Relaxed structures from a DFT study of the gas-phase oxidative addition WCp2 + CH4 → WH(CH3)Cp2

They can include metastable forms and fragments. Learned potentials proposed many of the starting structures.

A free molecule (11 C, 14 H and 1 W atoms, singlet), relaxed in ωB97X-D3(BJ):
26
pbc="F F F"
W 0.132 0.029 0.104
C -1.502 0.602 1.526
H -1.397 1.64 1.876
H -2.509 0.501 1.084
H -1.48 -0.003 2.444
C -0.831 -1.982 -0.473
H -1.748 -2.09 -1.05
C 0.511 -1.88 -0.986
H 0.788 -1.924 -2.036
C 1.428 -1.807 0.118
H 2.515 -1.8 0.07
C 0.634 -1.893 1.31
H 1.012 -1.862 2.329
C -0.725 -2.015 0.939
H -1.566 -2.061 1.627
C 1.586 1.359 -0.979
H 2.665 1.227 -0.979
C 0.644 0.817 -1.92
H 0.89 0.18 -2.765
C -0.667 1.333 -1.619
H -1.588 1.143 -2.167
C -0.514 2.22 -0.525
H -1.325 2.756 -0.038
C 0.84 2.232 -0.118
H 1.246 2.802 0.715
H 0.964 0.476 1.514
